Relaxed structures from a DFT study of N on O's site next to Sn on Si's site in SiO2 (P3221)

They can include metastable forms, forms that only their symmetry keeps from distorting, and reference structures, such as a clean host or a free molecule. Many lattices were held, and may come from another functional. Learned potentials proposed many of the starting structures, and made any amorphous part.

A supercell with the defect (1 N, 47 O, 23 Si and 1 Sn atoms, net moment 1 μB), relaxed in r2SCAN:
72
Lattice="0 -8.5203 -5.416 0 8.5203 -5.416 9.8384 0 -5.416" pbc="T T T"
O 8.141 0.609 -13.766
O 8.722 3.134 -13.307
O 6.275 -1.155 -13.248
Sn 9.596 -4.266 -12.61
Si 7.163 0.029 -12.612
Si 9.656 4.261 -12.626
O 6.142 1.169 -12.093
O 8.429 -2.866 -11.994
O 8.73 5.389 -11.942
O 3.304 -0.594 -11.558
O 5.647 3.638 -11.441
O 8.052 -0.44 -11.337
Si 3.832 -1.969 -10.906
Si 6.207 2.235 -10.878
Si 8.588 -1.853 -10.751
Si 8.706 6.575 -10.847
O 7.735 2.391 -10.392
O 7.746 -6.07 -10.228
O 5.279 -1.748 -10.23
O 2.897 2.28 -10.141
O 2.819 -2.423 -9.743
O 0.342 1.69 -9.595
O 5.355 1.705 -9.605
O 7.743 6.105 -9.633
O 7.699 -2.395 -9.509
Si 1.346 -2.211 -9.137
Si 8.607 1.866 -9.13
Si 8.695 -6.55 -9.006
Si 6.183 -2.241 -8.982
Si 6.263 6.26 -9.011
Si 3.899 1.903 -8.942
O 0.827 -3.657 -8.68
O 8.066 0.459 -8.534
O 5.663 -3.645 -8.381
O 5.791 4.844 -8.403
O 3.368 0.544 -8.267
O 3.803 -5.403 -7.875
O 1.412 -1.176 -7.887
O 8.433 2.906 -7.915
O 6.144 -1.15 -7.789
O 3.926 3.08 -7.838
Si 7.17 -0.017 -7.266
Si 4.734 -4.266 -7.211
Si 2.328 -0.047 -7.179
Si 4.85 4.255 -7.229
O 1.403 -7.35 -6.573
O 3.79 -3.135 -6.554
O 1.365 1.101 -6.577
O 6.289 1.169 -6.62
O 3.901 5.414 -6.633
O 8.143 -0.599 -6.114
O 0.761 3.598 -6.083
O 3.206 -0.65 -5.971
O 5.777 3.678 -6.037
N 0.979 -4.732 -5.687
Si 3.756 -2.035 -5.366
Si 1.291 2.233 -5.418
Si 6.262 2.265 -5.434
Si 1.406 -6.349 -5.299
O 0.345 6.897 -4.856
O 5.233 -1.805 -4.756
O 0.277 -1.736 -4.805
O 2.762 2.503 -4.81
O 5.244 1.792 -4.268
O 2.751 -2.517 -4.199
O 0.303 1.739 -4.226
Si 1.269 -2.243 -3.62
Si 3.771 2.014 -3.645
O 3.231 0.628 -3.029
O 0.737 -3.6 -2.94
O 1.341 -1.099 -2.472
Si 2.317 0.02 -1.847

A supercell with the defect (1 N, 47 O, 23 Si and 1 Sn atoms, net moment 1 μB), relaxed in HSE06:
72
Lattice="0 -8.5203 -5.416 0 8.5203 -5.416 9.8384 0 -5.416" pbc="T T T"
O 8.143 0.618 -13.752
O 6.284 -1.151 -13.255
O 8.734 3.14 -13.314
Sn 9.6 -4.263 -12.615
Si 7.166 0.026 -12.609
Si 9.663 4.26 -12.625
O 6.145 1.158 -12.086
O 8.442 -2.878 -11.984
O 8.735 5.375 -11.931
O 3.312 -0.606 -11.571
O 5.649 3.627 -11.453
O 8.052 -0.453 -11.342
Si 3.831 -1.973 -10.907
Si 6.201 2.229 -10.881
Si 8.703 6.568 -10.849
Si 8.585 -1.86 -10.75
O 7.723 2.389 -10.385
O 7.736 -6.07 -10.213
O 5.267 -1.746 -10.217
O 2.878 2.287 -10.122
O 2.806 -2.422 -9.759
O 0.328 1.678 -9.603
O 5.339 1.709 -9.616
O 7.73 6.107 -9.646
O 7.689 -2.395 -9.516
Si 1.344 -2.203 -9.139
Si 8.606 1.871 -9.135
Si 8.694 -6.549 -9.002
Si 6.18 -2.235 -8.98
Si 6.259 6.264 -9.012
Si 3.894 1.91 -8.94
O 0.832 -3.641 -8.661
O 8.069 0.472 -8.528
O 5.664 -3.632 -8.371
O 5.798 4.851 -8.397
O 3.377 0.555 -8.256
O 3.808 -5.392 -7.888
O 1.421 -1.162 -7.9
O 8.453 2.918 -7.929
O 6.152 -1.141 -7.795
O 3.938 3.088 -7.842
Si 7.18 -0.017 -7.267
Si 4.737 -4.265 -7.212
Si 2.336 -0.046 -7.18
Si 4.862 4.254 -7.229
O 1.414 -7.36 -6.563
O 1.376 1.096 -6.572
O 6.305 1.162 -6.608
O 3.917 5.406 -6.625
O 3.794 -3.145 -6.544
O 8.152 -0.613 -6.129
O 0.767 3.589 -6.092
O 3.207 -0.663 -5.979
O 5.789 3.669 -6.046
N 0.959 -4.751 -5.694
Si 3.75 -2.042 -5.365
Si 1.29 2.228 -5.421
Si 6.263 2.261 -5.432
Si 1.397 -6.359 -5.295
O 0.267 -1.739 -4.795
O 2.751 2.503 -4.802
O 0.332 6.893 -4.848
O 5.217 -1.806 -4.744
O 5.232 1.795 -4.28
O 2.738 -2.522 -4.209
O 0.292 1.738 -4.241
Si 1.266 -2.238 -3.619
Si 3.767 2.022 -3.647
O 3.237 0.642 -3.02
O 0.739 -3.586 -2.928
O 1.352 -1.089 -2.484
Si 2.326 0.021 -1.849

A supercell with the defect (1 N, 47 O, 23 Si and 1 Sn atoms, net moment 1 μB), relaxed in PBEsol:
72
Lattice="0 -8.5203 -5.416 0 8.5203 -5.416 9.8384 0 -5.416" pbc="T T T"
O 8.138 0.589 -13.791
O 8.699 3.12 -13.286
O 6.255 -1.163 -13.233
Sn 9.604 -4.271 -12.595
Si 7.158 0.03 -12.615
Si 9.646 4.26 -12.626
O 6.137 1.185 -12.105
O 8.422 -2.858 -12.019
O 8.713 5.402 -11.96
O 3.288 -0.575 -11.533
O 5.647 3.66 -11.422
O 8.055 -0.424 -11.33
Si 3.829 -1.964 -10.902
Si 6.215 2.244 -10.874
Si 8.594 -1.851 -10.759
Si 8.71 6.581 -10.844
O 7.754 2.41 -10.395
O 7.761 -6.053 -10.247
O 5.295 -1.738 -10.245
O 2.918 2.285 -10.169
O 2.837 -2.441 -9.719
O 0.357 1.694 -9.584
O 5.375 1.697 -9.589
O 7.76 6.094 -9.616
O 7.717 -2.408 -9.505
Si 1.348 -2.226 -9.129
Si 8.615 1.869 -9.121
Si 8.694 -6.552 -9.01
Si 6.19 -2.248 -8.986
Si 6.265 6.255 -9.009
Si 3.901 1.896 -8.945
O 0.822 -3.688 -8.693
O 8.07 0.446 -8.543
O 5.664 -3.665 -8.398
O 5.784 4.825 -8.418
O 3.361 0.522 -8.287
O 3.789 -5.417 -7.857
O 1.393 -1.195 -7.865
O 8.425 2.9 -7.888
O 6.138 -1.163 -7.777
O 3.901 3.07 -7.826
Si 7.168 -0.016 -7.265
Si 4.729 -4.266 -7.211
Si 2.317 -0.048 -7.178
Si 4.835 4.256 -7.231
O 3.878 5.428 -6.651
O 1.378 -7.333 -6.595
O 3.776 -3.12 -6.573
O 1.348 1.114 -6.593
O 6.27 1.179 -6.635
O 8.143 -0.576 -6.093
O 0.763 3.621 -6.07
O 3.202 -0.628 -5.952
O 5.764 3.698 -6.021
N 0.993 -4.699 -5.664
Si 3.761 -2.028 -5.367
Si 1.295 2.241 -5.417
Si 6.262 2.272 -5.436
Si 1.409 -6.333 -5.309
O 0.363 6.901 -4.866
O 5.251 -1.793 -4.773
O 0.296 -1.727 -4.826
O 2.782 2.511 -4.824
O 5.263 1.779 -4.251
O 2.77 -2.53 -4.184
O 0.321 1.735 -4.208
Si 1.272 -2.254 -3.627
Si 3.775 2.005 -3.643
O 0.73 -3.625 -2.964
O 3.227 0.606 -3.041
O 1.322 -1.116 -2.458
Si 2.302 0.018 -1.847

A supercell with the defect (1 N, 47 O, 23 Si and 1 Sn atoms, net moment 1 μB), relaxed in RPBE:
72
Lattice="0 -8.5203 -5.416 0 8.5203 -5.416 9.8384 0 -5.416" pbc="T T T"
O 8.133 0.577 -13.807
O 8.685 3.116 -13.279
O 6.237 -1.165 -13.229
Sn 9.605 -4.274 -12.599
Si 7.151 0.031 -12.618
Si 9.641 4.262 -12.629
O 6.125 1.191 -12.108
O 8.411 -2.854 -12.023
O 8.698 5.411 -11.972
O 3.288 -0.557 -11.52
O 5.648 3.677 -11.413
O 8.061 -0.413 -11.332
Si 3.834 -1.955 -10.898
Si 6.217 2.252 -10.871
Si 8.602 -1.847 -10.762
Si 8.713 6.581 -10.838
O 7.765 2.419 -10.402
O 7.772 -6.038 -10.261
O 5.315 -1.732 -10.259
O 2.935 2.286 -10.191
O 2.861 -2.434 -9.694
O 0.37 1.688 -9.571
O 5.386 1.697 -9.575
O 7.771 6.075 -9.603
O 7.736 -2.421 -9.498
Si 1.357 -2.234 -9.125
Si 8.618 1.865 -9.12
Si 8.696 -6.554 -9.013
Si 6.199 -2.257 -8.989
Si 6.264 6.25 -9.012
Si 3.897 1.89 -8.947
O 0.847 -3.711 -8.705
O 8.079 0.434 -8.539
O 5.668 -3.683 -8.412
O 5.763 4.815 -8.43
O 3.351 0.504 -8.304
O 8.405 2.895 -7.884
O 3.771 -5.42 -7.847
O 1.37 -1.207 -7.847
O 6.136 -1.175 -7.769
O 3.869 3.065 -7.82
Si 7.165 -0.019 -7.257
Si 4.724 -4.263 -7.212
Si 2.305 -0.049 -7.179
Si 4.811 4.255 -7.231
O 3.85 5.432 -6.653
O 1.356 -7.326 -6.607
O 3.765 -3.107 -6.586
O 1.33 1.122 -6.604
O 6.252 1.176 -6.634
O 8.143 -0.562 -6.071
O 0.767 3.639 -6.064
O 5.75 3.705 -6.015
O 3.202 -0.607 -5.943
N 1.014 -4.686 -5.662
Si 3.766 -2.016 -5.37
Si 1.299 2.249 -5.418
Si 6.261 2.276 -5.434
Si 1.412 -6.331 -5.309
O 0.376 6.898 -4.871
O 5.269 -1.779 -4.792
O 0.313 -1.717 -4.837
O 2.797 2.519 -4.839
O 2.789 -2.53 -4.171
O 0.334 1.734 -4.197
O 5.277 1.773 -4.232
Si 1.279 -2.256 -3.626
Si 3.776 2.003 -3.641
O 3.224 0.594 -3.05
O 0.733 -3.639 -2.976
O 1.308 -1.124 -2.444
Si 2.294 0.02 -1.845
